Relaxed surfaces of Zr3AlC2 (P63/mmc)

Miller indices refer to the conventional cell with roughly a = 3.3 Å, c = 19.8 Å. A slab's termination, or an adsorbate's site, needn't be the most stable one. Unless it was free, the lattice is the bulk crystal's, which may come from another functional.

A (10-10) slab (8 Al, 16 C and 24 Zr atoms), relaxed in PBEsol with the first 24 atoms held:
48
Lattice="3.3075 0 0 0 19.7933 0 0 0 29.3219" pbc="T T F"
C 1.654 1.4 12.274
C 1.654 8.497 12.274
Zr 1.654 12.472 12.274
Zr 1.654 17.218 12.274
Zr 0 0 13.229
Al 0 4.948 13.229
Zr 0 9.897 13.229
Al 0 14.845 13.229
Zr 1.654 2.576 14.184
Zr 1.654 7.321 14.184
C 1.654 11.297 14.184
C 1.654 18.393 14.184
C 0 1.4 15.138
C 0 8.497 15.138
Zr 0 12.472 15.138
Zr 0 17.218 15.138
Zr 1.654 0 16.093
Al 1.654 4.948 16.093
Zr 1.654 9.897 16.093
Al 1.654 14.845 16.093
Zr 0 2.576 17.048
Zr 0 7.321 17.048
C 0 11.297 17.048
C 0 18.393 17.048
Zr 1.654 2.56 8.623
Zr 1.654 7.336 8.623
Al 0 4.948 8.691
C 0 1.327 9.382
C 0 8.57 9.382
Zr 1.654 0.025 10.475
Zr 1.654 9.871 10.475
Al 1.654 4.948 10.813
Zr 0 2.611 11.322
Zr 0 7.286 11.322
C 0 11.295 11.329
C 0 18.395 11.329
C 1.654 1.398 17.993
C 1.654 8.498 17.993
Zr 1.654 12.507 18
Zr 1.654 17.183 18
Al 0 14.845 18.509
Zr 0 9.922 18.847
Zr 0 19.768 18.847
C 1.654 11.223 19.94
C 1.654 18.467 19.94
Al 1.654 14.845 20.631
Zr 0 12.457 20.699
Zr 0 17.233 20.699

A (0001) slab (2 Al, 4 C and 6 Zr atoms), relaxed in PBEsol with the first 5 atoms held:
12
Lattice="3.3075 0 0 -1.6537 2.8644 0 0 0 32.4207" pbc="T T F"
Zr 0 0 12.448
C 1.654 0.955 13.848
Zr 0 1.91 15.024
Al 0 0 17.397
Zr 0 1.91 19.769
Al 0 0 7.59
Zr 1.654 0.955 9.87
C 0 1.91 11.061
C 1.654 0.955 20.938
Zr 0 0 22.329
C 0 1.91 23.756
Zr 1.654 0.955 24.877

A (10-12) slab (8 Al, 16 C and 24 Zr atoms), relaxed in PBEsol with the first 18 atoms held:
48
Lattice="3.3075 0 0 0 20.6057 0 0 0 28.3552" pbc="T T F"
C 0 19.827 12.274
Zr 1.654 10.653 12.601
Zr 0 7.914 12.802
Zr 1.654 18.217 12.802
Zr 1.654 5.174 13.003
C 0 16.606 13.33
Zr 1.654 15.212 13.92
C 1.654 8.993 14.108
Al 1.654 2.364 14.178
C 0 6.038 14.247
Al 0 12.667 14.178
Zr 0 20.425 14.435
C 1.654 19.031 15.025
Zr 0 9.857 15.352
Zr 1.654 7.117 15.553
Zr 0 17.42 15.553
Zr 0 4.378 15.754
C 1.654 15.81 16.081
Zr 1.654 6.631 7.767
C 0 7.639 8.704
Zr 0 1.368 9.015
Al 1.654 3.819 9.051
C 1.654 0.006 9.501
Zr 1.654 8.639 10.152
Zr 0 19.035 10.167
Zr 0 5.927 10.301
C 1.654 17.424 10.574
Zr 0 16.048 11.156
Al 0 3.165 11.426
C 0 9.736 11.361
C 1.654 6.872 11.529
Zr 1.654 0.656 11.704
Al 1.654 13.458 11.723
Al 0 1.573 16.632
Zr 0 14.376 16.651
C 0 8.159 16.826
Al 1.654 11.866 16.929
C 1.654 5.295 16.994
Zr 1.654 19.589 17.199
C 0 18.213 17.782
Zr 1.654 9.104 18.055
Zr 0 6.392 18.203
Zr 1.654 16.602 18.188
C 0 15.025 18.854
Al 0 11.212 19.304
Zr 1.654 13.663 19.34
C 1.654 7.393 19.651
Zr 0 8.4 20.588

A (10-17) slab (12 Al, 24 C and 36 Zr atoms), relaxed in PBEsol with the first 26 atoms held:
72
Lattice="3.3075 0 0 1.6537 28.1745 0 0 0 26.7286" pbc="T T F"
C 3.307 5.218 11.179
Zr 3.307 2.876 11.525
C 3.307 0.533 11.87
Zr 1.654 12.775 12.039
Al 1.654 23.497 12.028
C 3.307 14.281 12.205
Zr 1.654 26.523 12.375
Zr 1.654 15.944 12.531
Zr 1.654 5.365 12.687
C 3.307 17.607 12.856
Al 1.654 8.39 13.034
Zr 1.654 19.112 13.022
C 1.654 3.18 13.192
Zr 1.654 0.837 13.537
C 3.307 26.669 13.882
Al 3.307 21.459 14.04
Zr 3.307 10.737 14.052
C 1.654 12.242 14.217
Zr 3.307 24.484 14.387
Zr 3.307 13.905 14.543
Zr 3.307 3.326 14.699
C 1.654 15.568 14.869
Al 3.307 6.352 15.046
Zr 3.307 17.074 15.035
C 3.307 1.141 15.204
Zr 1.654 26.973 15.549
Zr 3.307 6.718 7.611
C 3.307 4.627 8.004
Zr 1.654 16.938 8.058
C 3.307 18.366 8.199
Zr 3.307 2.548 8.332
Zr 1.654 9.343 8.595
Zr 1.654 20.016 8.616
C 3.307 21.685 8.761
Al 1.654 26.501 8.906
Zr 1.654 23.124 9.009
C 1.654 7.18 9.072
Al 1.654 12.23 9.208
Zr 1.654 4.907 9.544
C 1.654 2.555 9.791
Zr 3.307 14.8 10.035
C 1.654 16.318 10.169
Zr 1.654 0.371 10.361
Al 3.307 25.055 10.454
Zr 3.307 7.433 10.646
Zr 3.307 17.993 10.554
C 1.654 19.651 10.828
Al 3.307 10.415 10.935
Zr 3.307 21.192 11.038
C 1.654 24.612 15.872
Zr 1.654 8.654 16.04
Al 1.654 19.386 16.112
C 3.307 10.198 16.242
Zr 1.654 22.421 16.377
Zr 1.654 11.857 16.52
Al 1.654 4.799 16.621
Zr 1.654 1.322 16.689
C 3.307 13.533 16.903
Zr 1.654 15.052 17.04
C 3.307 27.296 17.234
C 3.307 22.403 17.722
Zr 3.307 24.869 17.72
Al 3.307 17.605 17.88
Zr 3.307 6.73 18.066
Al 3.307 3.339 18.176
C 1.654 8.169 18.317
Zr 3.307 20.493 18.393
Zr 3.307 9.837 18.457
Zr 1.654 27.418 18.685
C 1.654 11.486 18.875
Zr 3.307 12.915 19.015
C 1.654 25.452 18.97

A (20-21) slab (16 Al, 32 C and 48 Zr atoms), relaxed in PBEsol with the first 59 atoms held:
96
Lattice="3.3075 0 0 1.6537 39.6901 0 0 0 30.3037" pbc="T T F"
Zr 3.307 36.777 11.719
C 3.307 10.992 11.767
Al 1.654 24.47 11.785
C 1.654 1.052 12.005
Zr 1.654 29.406 12.142
C 3.307 18.07 12.28
C 1.654 8.13 12.518
Al 1.654 34.341 12.5
Zr 3.307 22.035 12.566
Zr 1.654 12.095 12.805
Zr 3.307 26.768 12.909
Zr 1.654 39.277 12.857
Zr 1.654 16.828 13.147
Al 3.307 4.522 13.214
C 3.307 30.733 13.196
C 1.654 20.794 13.434
Zr 3.307 9.457 13.571
C 3.307 37.811 13.708
Al 3.307 14.393 13.928
C 1.654 27.872 13.946
Zr 1.654 2.087 13.995
Zr 1.654 31.837 14.233
Zr 1.654 6.819 14.337
Zr 3.307 19.328 14.285
C 1.654 10.785 14.624
Al 3.307 24.264 14.642
Zr 1.654 36.57 14.575
C 3.307 0.845 14.862
Zr 3.307 29.199 14.999
C 1.654 17.863 15.136
C 3.307 7.923 15.374
Zr 1.654 21.828 15.423
Al 3.307 34.134 15.357
Zr 3.307 11.889 15.661
Zr 3.307 39.07 15.714
Zr 1.654 26.561 15.766
Zr 3.307 16.621 16.004
Al 1.654 4.315 16.071
C 1.654 30.527 16.053
C 3.307 20.587 16.291
Zr 1.654 9.251 16.428
C 1.654 37.605 16.565
Al 1.654 14.186 16.785
C 3.307 27.665 16.803
Zr 3.307 1.88 16.852
Zr 1.654 19.122 17.142
Zr 3.307 31.63 17.09
Zr 3.307 6.613 17.194
Zr 3.307 36.363 17.432
C 3.307 10.578 17.481
Al 1.654 24.057 17.499
C 1.654 0.638 17.719
Zr 1.654 28.992 17.856
C 3.307 17.656 17.993
C 1.654 7.716 18.231
Al 1.654 33.928 18.213
Zr 3.307 21.622 18.28
Zr 1.654 11.682 18.518
Zr 1.654 38.863 18.571
Zr 1.654 2.47 8.447
Al 3.307 4.847 8.68
Zr 1.654 7.235 8.791
C 3.307 1.185 9.119
C 3.307 8.41 9.638
Al 3.307 24.612 9.588
Zr 1.654 22.169 9.817
Zr 1.654 26.992 10.149
Zr 3.307 39.5 10.11
C 3.307 20.924 10.548
Al 1.654 4.698 10.798
Zr 1.654 9.631 10.82
C 1.654 38.016 10.863
C 3.307 28.146 11.038
Zr 3.307 2.327 11.143
Zr 3.307 6.991 11.48
Zr 1.654 19.535 11.54
Zr 3.307 26.389 18.673
Zr 1.654 16.377 18.854
C 3.307 30.28 18.888
C 1.654 20.378 19.138
Zr 3.307 9.064 19.181
Al 3.307 13.996 19.187
C 3.307 37.446 19.482
C 1.654 27.488 19.686
Zr 3.307 18.894 19.888
Zr 1.654 31.462 19.883
Zr 1.654 36.182 20.214
C 1.654 10.281 20.368
Zr 3.307 28.86 20.618
Al 3.307 33.783 20.666
C 1.654 17.514 20.88
Zr 3.307 11.457 21.21
Al 1.654 13.845 21.307
Zr 3.307 16.224 21.545
C 1.654 30.132 21.812
Zr 3.307 31.318 22.516

A (10-11) slab (8 Al, 16 C and 24 Zr atoms), relaxed in PBEsol with the first 26 atoms held:
48
Lattice="3.3075 0 0 1.6537 19.9995 0 0 0 29.3069" pbc="T T F"
C 1.654 0.702 11.717
Al 1.654 14.282 11.752
C 3.307 10.633 12.189
Zr 1.654 19.179 12.461
C 1.654 7.725 12.733
Al 3.307 4.077 13.17
C 3.307 17.657 13.205
Zr 1.654 11.66 13.302
Zr 1.654 1.592 13.775
Zr 3.307 8.974 13.878
Zr 1.654 16.356 13.982
Zr 1.654 6.288 14.454
C 3.307 0.292 14.551
Al 3.307 13.871 14.587
C 1.654 10.223 15.024
Zr 3.307 18.769 15.296
C 3.307 7.315 15.568
Al 1.654 3.667 16.005
C 1.654 17.246 16.04
Zr 3.307 11.25 16.137
Zr 3.307 1.182 16.61
Zr 1.654 8.564 16.713
Zr 3.307 15.946 16.817
Zr 3.307 5.878 17.289
Al 1.654 13.461 17.422
C 3.307 19.881 17.386
Zr 1.654 2.4 8.268
Al 3.307 4.744 8.675
C 3.307 1.068 8.841
Zr 1.654 7.112 8.948
Zr 3.307 19.629 9.724
C 3.307 8.216 9.881
C 1.654 18.095 10.358
Al 1.654 4.431 10.774
Zr 3.307 2.044 10.95
Zr 1.654 9.353 11.146
Zr 3.307 16.812 11.109
Zr 3.307 6.67 11.613
C 3.307 9.767 17.833
Zr 1.654 18.357 18.017
C 1.654 6.906 18.398
Zr 1.654 10.87 18.918
C 3.307 16.881 18.906
Zr 3.307 8.201 19.437
Zr 1.654 15.594 19.566
Al 3.307 13.145 19.859
C 1.654 9.379 20.73
Zr 3.307 10.51 21.519

A (20-23) slab (16 Al, 32 C and 48 Zr atoms), relaxed in PBEsol with the first 52 atoms held:
96
Lattice="3.3075 0 0 1.6537 40.5085 0 0 0 29.659" pbc="T T F"
Zr 3.307 6.344 11.736
Zr 3.307 16.421 11.969
Zr 1.654 39.293 12.049
Zr 1.654 21.657 12.129
Al 1.654 13.899 12.399
Zr 1.654 31.734 12.362
C 3.307 10.229 12.579
Zr 3.307 29.014 12.748
C 3.307 37.722 12.685
C 3.307 20.306 12.812
C 1.654 7.29 12.918
Al 3.307 3.62 13.098
Zr 1.654 26.295 13.135
Zr 1.654 18.735 13.448
Zr 1.654 36.371 13.368
Zr 1.654 1.099 13.528
Zr 1.654 11.176 13.761
Al 3.307 33.85 13.798
C 1.654 30.18 13.979
Zr 3.307 8.456 14.148
C 3.307 17.164 14.084
C 1.654 40.256 14.212
C 3.307 27.241 14.318
Zr 1.654 5.737 14.535
Al 1.654 23.571 14.498
Zr 1.654 15.813 14.768
Zr 3.307 38.686 14.848
Zr 3.307 21.05 14.928
Al 3.307 13.292 15.198
Zr 3.307 31.126 15.161
C 1.654 9.622 15.378
Zr 1.654 28.407 15.548
C 1.654 37.115 15.484
C 1.654 19.698 15.611
C 3.307 6.683 15.717
Al 1.654 3.013 15.898
Zr 3.307 25.687 15.934
Zr 3.307 18.128 16.247
Zr 3.307 35.763 16.168
Zr 3.307 0.492 16.327
Zr 3.307 10.568 16.561
Al 1.654 33.242 16.597
C 3.307 29.572 16.778
Zr 1.654 7.849 16.947
C 1.654 16.557 16.884
C 3.307 39.649 17.011
C 1.654 26.633 17.117
Zr 3.307 5.129 17.334
Al 3.307 22.963 17.297
Zr 3.307 15.205 17.567
Zr 1.654 38.078 17.647
Zr 1.654 20.442 17.727
Zr 1.654 27.382 7.82
Zr 1.654 2.275 8.098
C 3.307 0.903 8.568
Al 3.307 4.589 8.681
C 3.307 28.453 8.681
Zr 1.654 6.941 9.103
Al 1.654 24.655 9.302
Zr 3.307 39.91 9.35
Zr 3.307 22.195 9.407
C 1.654 38.33 9.882
C 1.654 20.867 9.98
C 3.307 7.986 10.104
Zr 1.654 29.553 10.055
Zr 3.307 26.856 10.393
Zr 3.307 37.005 10.556
Zr 3.307 1.73 10.742
Al 1.654 4.138 10.756
Zr 3.307 19.336 10.761
C 3.307 30.734 11.186
C 1.654 17.771 11.289
Al 1.654 34.466 11.304
C 1.654 0.318 11.408
Zr 1.654 9.035 11.447
C 1.654 27.886 11.55
Al 3.307 24.159 11.709
Zr 1.654 30.567 17.929
Al 1.654 12.698 17.991
C 3.307 8.971 18.148
Zr 3.307 27.856 18.243
C 3.307 36.542 18.346
C 3.307 19.092 18.406
C 1.654 6.077 18.511
Zr 1.654 17.527 18.935
Zr 1.654 35.186 18.895
Al 3.307 32.749 19.05
Zr 1.654 9.998 19.306
Zr 3.307 7.298 19.639
C 1.654 28.943 19.619
C 3.307 15.996 19.716
Zr 1.654 14.665 20.285
Al 3.307 12.202 20.399
Zr 3.307 30.002 20.498
C 1.654 8.386 21.009
Zr 3.307 9.46 21.874

A (10-14) slab (10 Al, 20 C and 30 Zr atoms), relaxed in PBEsol:
60
Lattice="3.3075 0 0 0 22.8703 0 0 0 26.8185" pbc="T T F"
C 1.654 8.958 7.59
Zr 0 4.086 8.082
Zr 1.654 21.705 8.229
Zr 1.654 7.01 8.393
C 0 20.271 8.363
Zr 0 9.726 8.589
C 0 16.927 8.607
Zr 1.654 18.585 8.618
Al 0 12.747 8.729
Al 0 1.18 8.842
Zr 1.654 15.454 8.826
C 1.654 4.778 9.314
C 0 7.73 9.807
Zr 1.654 2.888 10.572
Zr 0 20.362 10.667
Al 1.654 11.409 10.795
C 1.654 18.828 10.849
Zr 0 5.614 10.859
Zr 0 17.163 10.977
C 1.654 15.471 11.055
Al 1.654 22.823 11.063
Zr 1.654 8.348 11.222
Zr 0 13.984 11.298
C 0 3.485 11.946
C 1.654 6.405 12.349
Zr 0 1.528 13.078
Zr 1.654 18.9 13.103
Al 0 9.958 13.291
C 0 17.384 13.303
Zr 1.654 4.26 13.409
Zr 1.654 15.695 13.409
C 0 14.007 13.516
Al 0 21.432 13.528
Zr 0 6.992 13.741
Zr 1.654 12.491 13.716
C 1.654 2.115 14.47
C 0 5.035 14.872
Zr 0 17.407 15.52
Zr 1.654 0.172 15.597
Al 1.654 8.567 15.756
Zr 0 14.227 15.842
C 1.654 15.919 15.764
Zr 0 2.907 15.96
C 1.654 12.563 15.969
Al 1.654 19.982 16.024
Zr 1.654 5.632 16.247
Zr 0 11.029 16.151
C 0 0.79 17.012
C 1.654 3.743 17.505
Al 0 7.34 17.976
Zr 1.654 15.937 17.993
Al 0 18.643 18.089
Zr 1.654 12.806 18.201
C 0 14.463 18.212
Zr 0 21.665 18.23
Zr 1.654 1.51 18.425
C 0 11.12 18.455
Zr 1.654 9.686 18.589
Zr 0 4.434 18.736
C 1.654 22.433 19.229

A (11-28) slab (16 Al, 32 C and 48 Zr atoms), relaxed in PBEsol:
96
Lattice="5.7288 0 0 0 23.8077 0 0 0 25.818" pbc="T T F"
C 2.176 9.227 7.633
C 3.553 21.131 7.633
Zr 3.814 10.283 8.15
Zr 1.915 22.187 8.15
Zr 2.066 4.155 8.165
Zr 2.945 7.305 8.191
Zr 3.663 16.059 8.165
Zr 2.784 19.209 8.191
C 3.825 5.183 8.703
C 1.903 17.086 8.703
Al 3.541 0.752 8.937
C 4.73 8.42 8.877
Al 2.188 12.656 8.937
C 0.998 20.324 8.877
Zr 0.98 9.447 9.384
Zr 4.749 21.351 9.384
Zr 4.797 3.31 9.485
Zr 5.71 6.375 9.492
Zr 0.932 15.214 9.485
Zr 0.019 18.279 9.492
Al 0.31 0.225 9.854
Al 5.419 12.129 9.854
C 0.999 4.285 10.026
C 4.73 16.189 10.026
C 1.939 7.536 10.18
C 3.789 19.44 10.18
Zr 1.938 2.397 10.833
Zr 3.79 14.301 10.833
Zr 2.883 5.472 10.876
Zr 3.862 8.532 10.935
Zr 2.846 17.376 10.876
Zr 1.866 20.436 10.935
Al 2.857 11.25 11.071
Al 2.872 23.154 11.071
C 3.841 3.411 11.466
C 1.888 15.315 11.466
C 4.821 6.622 11.59
C 0.907 18.526 11.59
Zr 4.744 1.481 12.175
Zr 0.016 4.555 12.22
Zr 1.008 7.631 12.247
Al 0.065 10.489 12.224
Zr 0.985 13.385 12.175
Zr 5.712 16.459 12.22
Zr 4.721 19.535 12.247
Al 5.664 22.393 12.224
C 0.947 2.473 12.844
C 4.781 14.377 12.844
C 1.917 5.712 12.974
C 3.812 17.616 12.974
Zr 1.856 0.553 13.571
Zr 2.848 3.63 13.598
Zr 3.849 6.704 13.643
Al 2.929 9.6 13.594
Zr 3.872 12.457 13.571
Zr 2.881 15.534 13.598
Zr 1.88 18.608 13.643
Al 2.799 21.503 13.594
C 3.772 1.563 14.228
C 1.957 13.467 14.228
C 4.752 4.774 14.352
C 0.977 16.678 14.352
Al 5.721 8.838 14.747
Al 0.007 20.742 14.747
Zr 5.71 2.713 14.942
Zr 0.998 11.556 14.883
Zr 0.018 14.617 14.942
Zr 4.731 23.46 14.883
Zr 0.926 5.788 14.985
Zr 4.803 17.691 14.985
C 0.925 0.649 15.638
C 4.804 12.553 15.638
C 1.865 3.9 15.792
C 3.863 15.804 15.792
Al 2.554 7.96 15.964
Al 3.175 19.864 15.964
Zr 2.883 1.81 16.326
Zr 3.797 4.875 16.333
Zr 2.846 13.714 16.326
Zr 1.932 16.779 16.333
Zr 3.844 10.642 16.434
Zr 1.885 22.546 16.434
Al 5.053 7.433 16.881
C 1.866 11.669 16.941
Al 0.676 19.336 16.881
C 3.863 23.572 16.941
C 4.768 3.002 17.115
C 0.961 14.906 17.115
Zr 5.648 0.88 17.627
Zr 0.081 12.783 17.627
Zr 0.798 4.03 17.653
Zr 0.95 9.806 17.668
Zr 4.93 15.934 17.653
Zr 4.779 21.709 17.668
C 5.04 10.862 18.185
C 0.689 22.766 18.185

A (10-13) slab (8 Al, 16 C and 24 Zr atoms), relaxed in PBEsol with the first 21 atoms held:
48
Lattice="3.3075 0 0 1.6537 21.5781 0 0 0 28.4371" pbc="T T F"
C 1.654 16.492 11.909
Al 1.654 12.476 12.248
Zr 3.307 15.033 12.317
Zr 1.654 4.054 12.755
Zr 3.307 6.797 12.905
Zr 1.654 9.54 13.055
Zr 1.654 20.139 13.493
Al 1.654 1.117 13.562
C 3.307 18.68 13.9
C 3.307 4.752 14.099
Zr 1.654 17.015 14.219
C 1.654 7.701 14.338
C 3.307 15.351 14.537
Al 3.307 11.336 14.875
Zr 1.654 13.892 14.944
Zr 3.307 2.913 15.382
Zr 1.654 5.656 15.532
Zr 3.307 8.399 15.682
Zr 3.307 18.998 16.12
Al 1.654 21.554 16.189
C 1.654 17.539 16.528
Zr 1.654 6.18 7.751
Zr 3.307 0.786 8.323
C 3.307 20.945 8.634
Al 1.654 3.216 8.664
C 3.307 7.06 8.805
Zr 1.654 19.324 9.09
C 3.307 17.648 9.306
Zr 1.654 16.262 9.717
Zr 3.307 5.15 10.17
Zr 1.654 7.858 10.369
Al 3.307 2.26 10.94
Zr 3.307 21.314 10.907
C 1.654 19.807 11.272
C 1.654 5.927 11.511
Zr 3.307 18.168 11.638
C 3.307 8.799 11.712
C 1.654 3.668 16.728
Zr 3.307 15.899 16.738
C 3.307 6.522 16.912
Al 1.654 10.457 16.999
C 1.654 14.247 17.218
Zr 3.307 12.834 17.532
Zr 3.307 4.622 18.075
Zr 1.654 7.359 18.217
Al 3.307 9.649 19.005
C 1.654 5.465 19.609
Zr 3.307 6.427 20.604

A (10-17) slab (12 Al, 24 C and 36 Zr atoms), relaxed in PBEsol with the first 27 atoms held:
72
Lattice="3.3075 0 0 1.6537 28.1745 0 0 0 26.9159" pbc="T T F"
C 3.307 4.61 11.367
Zr 1.654 16.852 11.536
Al 1.654 27.574 11.525
C 3.307 18.358 11.702
Zr 3.307 2.425 11.872
Zr 1.654 20.021 12.028
Zr 1.654 9.442 12.184
C 3.307 21.684 12.353
Al 1.654 12.467 12.531
Zr 1.654 23.189 12.519
C 1.654 7.257 12.689
Zr 1.654 4.914 13.034
C 1.654 2.572 13.379
Zr 3.307 14.814 13.548
Al 3.307 25.535 13.537
C 1.654 16.319 13.714
Zr 1.654 0.387 13.884
Zr 3.307 17.982 14.04
Zr 3.307 7.403 14.196
C 1.654 19.645 14.366
Al 3.307 10.429 14.543
Zr 3.307 21.151 14.531
C 3.307 5.218 14.701
Zr 3.307 2.876 15.046
C 3.307 0.533 15.391
Al 1.654 23.497 15.549
Zr 1.654 12.775 15.561
Zr 1.654 21.013 7.554
C 3.307 22.443 7.698
Zr 3.307 6.479 7.944
Zr 1.654 24.09 8.117
Zr 1.654 13.349 8.193
Al 3.307 2.524 8.343
C 3.307 25.764 8.273
Zr 1.654 27.203 8.514
Al 1.654 16.262 8.704
C 1.654 11.382 8.81
Zr 1.654 9.077 9.044
C 1.654 6.673 9.325
Zr 3.307 18.868 9.528
C 1.654 20.387 9.665
Al 1.654 1.009 9.903
Zr 1.654 4.465 9.875
Zr 3.307 22.064 10.05
Zr 3.307 11.519 10.197
C 1.654 23.727 10.326
Al 3.307 14.519 10.465
Zr 3.307 25.262 10.539
C 3.307 9.297 10.631
Zr 3.307 6.969 11.021
C 3.307 14.3 15.756
Zr 1.654 26.509 15.919
Zr 1.654 15.952 16.021
Al 1.654 8.879 16.135
Zr 1.654 5.396 16.2
C 3.307 17.617 16.399
Zr 1.654 19.132 16.531
C 1.654 3.215 16.76
Zr 1.654 0.874 17.063
Al 3.307 21.662 17.331
C 3.307 26.761 17.495
Zr 3.307 10.828 17.569
Al 3.307 7.416 17.673
C 1.654 12.266 17.827
Zr 3.307 13.941 17.973
Zr 3.307 3.262 18.221
Zr 3.307 24.548 18.176
C 1.654 15.589 18.383
C 3.307 1.235 18.548
Zr 3.307 17.019 18.514
Zr 1.654 27.152 18.969
C 1.654 25.062 19.341

A (10-15) slab (10 Al, 20 C and 30 Zr atoms), relaxed in PBEsol with the first 24 atoms held:
60
Lattice="3.3075 0 0 1.6537 24.4314 0 0 0 26.2263" pbc="T T F"
Zr 3.307 1.301 11.028
Al 1.654 6.989 11.608
Zr 1.654 3.948 11.764
C 1.654 23.479 11.754
C 1.654 10.983 12.141
Zr 3.307 9.471 12.226
Zr 3.307 12.677 12.188
C 1.654 14.371 12.236
Zr 3.307 15.884 12.151
C 1.654 1.876 12.622
Zr 1.654 21.407 12.612
Al 1.654 18.366 12.769
Zr 3.307 24.054 13.349
Al 3.307 5.31 13.929
Zr 3.307 2.269 14.085
C 3.307 21.8 14.075
Zr 1.654 7.792 14.546
C 3.307 9.304 14.462
Zr 1.654 10.998 14.509
Zr 1.654 14.204 14.472
C 3.307 12.692 14.556
C 3.307 0.197 14.943
Zr 3.307 19.728 14.933
Al 3.307 16.686 15.089
C 1.654 14.358 7.521
Zr 3.307 12.921 7.616
C 1.654 17.729 7.577
Zr 3.307 19.182 7.59
Zr 3.307 16.047 7.673
Zr 3.307 0.138 8.062
C 1.654 4.992 8.173
Al 1.654 21.517 8.391
Zr 1.654 2.978 8.765
Zr 3.307 5.63 9.265
C 1.654 0.671 9.368
Al 3.307 8.586 9.531
C 3.307 12.67 9.801
Zr 1.654 11.157 9.919
Zr 1.654 14.375 9.9
C 3.307 16.05 9.908
Zr 1.654 17.597 9.88
C 3.307 3.525 10.263
Zr 3.307 23.055 10.326
Al 3.307 20.045 10.468
Zr 1.654 22.401 15.67
Al 1.654 3.976 15.84
Zr 1.654 0.66 16.359
C 1.654 20.172 16.436
Zr 3.307 9.351 16.73
Zr 3.307 6.192 16.838
C 1.654 7.639 16.848
Zr 3.307 12.492 16.786
C 1.654 11.003 16.878
Al 1.654 15.144 17.127
C 3.307 23.03 17.311
Zr 1.654 18.082 17.445
Al 3.307 2.724 17.649
Zr 3.307 20.734 17.937
C 3.307 18.721 18.533
Zr 1.654 23.612 18.578
